Relaxed crystal structures

PtPo (P63/mmc), relaxed in r2SCAN+rVV10:
{"group": "P6_3/mmc", "cell": {"a": 4.395, "c": 5.582}, "sites": [["Pt", "2a", 0, 0, 0], ["Po", "2c", "1/3", "2/3", 0.25]]}

PdPtPo2 (P-3m1), relaxed in r2SCAN+rVV10:
{"group": "P-3m1", "cell": {"a": 4.348, "c": 5.681}, "sites": [["Pt", "1a", 0, 0, 0], ["Pd", "1b", 0, 0, 0.5], ["Po", "2d", "1/3", "2/3", 0.244]]}

Pt2Pb (Fd-3m), relaxed in r2SCAN+rVV10:
{"group": "Fd-3m", "origin": 2, "cell": {"a": 7.675}, "sites": [["Pb", "8a", 0.125, 0.125, 0.125], ["Pt", "16d", 0.5, 0.5, 0.5]]}

Pt2Pb (I-42d), relaxed in r2SCAN+rVV10:
{"group": "I-42d", "cell": {"a": 5.31, "c": 7.93}, "sites": [["Pt", "8d", 0.4454, 0.25, 0.125], ["Pb", "4a", 0, 0, 0]]}

Pt3HgTl2 (P6/mmm), relaxed in r2SCAN+rVV10:
{"group": "P6/mmm", "cell": {"a": 5.637, "c": 4.617}, "sites": [["Pt", "3f", 0.5, 0, 0], ["Hg", "1a", 0, 0, 0], ["Tl", "2d", "1/3", "2/3", 0.5]]}

AcPt4Bi (F-43m), relaxed in r2SCAN+rVV10:
{"group": "F-43m", "cell": {"a": 7.822}, "sites": [["Ac", "4a", 0, 0, 0], ["Bi", "4c", 0.25, 0.25, 0.25], ["Pt", "16e", 0.6244, 0.6244, 0.6244]]}

Tc2Pt (R-3m), relaxed in PBE:
{"group": "R-3m", "cell": {"a": 2.773, "c": 19.968}, "sites": [["Pt", "3a", 0, 0, 0], ["Tc", "6c", 0, 0, 0.2179]]}

PtHgBi2 (P4/mmm), relaxed in r2SCAN+rVV10:
{"group": "P4/mmm", "cell": {"a": 3.372, "c": 8.772}, "sites": [["Pt", "1a", 0, 0, 0], ["Hg", "1b", 0, 0, 0.5], ["Bi", "2h", 0.5, 0.5, 0.1995]]}

CaPt3 (Pm-3m), relaxed in PBE:
{"group": "Pm-3m", "cell": {"a": 4.1}, "sites": [["Ca", "1a", 0, 0, 0], ["Pt", "3c", 0, 0.5, 0.5]]}

Pt3Bi2 (R-3m), relaxed in r2SCAN+rVV10:
{"group": "R-3m", "cell": {"a": 4.19, "c": 20.838}, "sites": [["Pt", "3a", 0, 0, 0], ["Pt", "6c", 0, 0, 0.1353], ["Bi", "6c", 0, 0, 0.4066]]}

PdPtTe2 (P-3m1), relaxed in r2SCAN+rVV10:
{"group": "P-3m1", "cell": {"a": 4.177, "c": 5.707}, "sites": [["Pt", "1a", 0, 0, 0], ["Pd", "1b", 0, 0, 0.5], ["Te", "2d", "1/3", "2/3", 0.241]]}

PdPtPo2 (P-3m1), relaxed in PBE:
{"group": "P-3m1", "cell": {"a": 4.409, "c": 5.718}, "sites": [["Pt", "1a", 0, 0, 0], ["Pd", "1b", 0, 0, 0.5], ["Po", "2d", "1/3", "2/3", 0.2441]]}
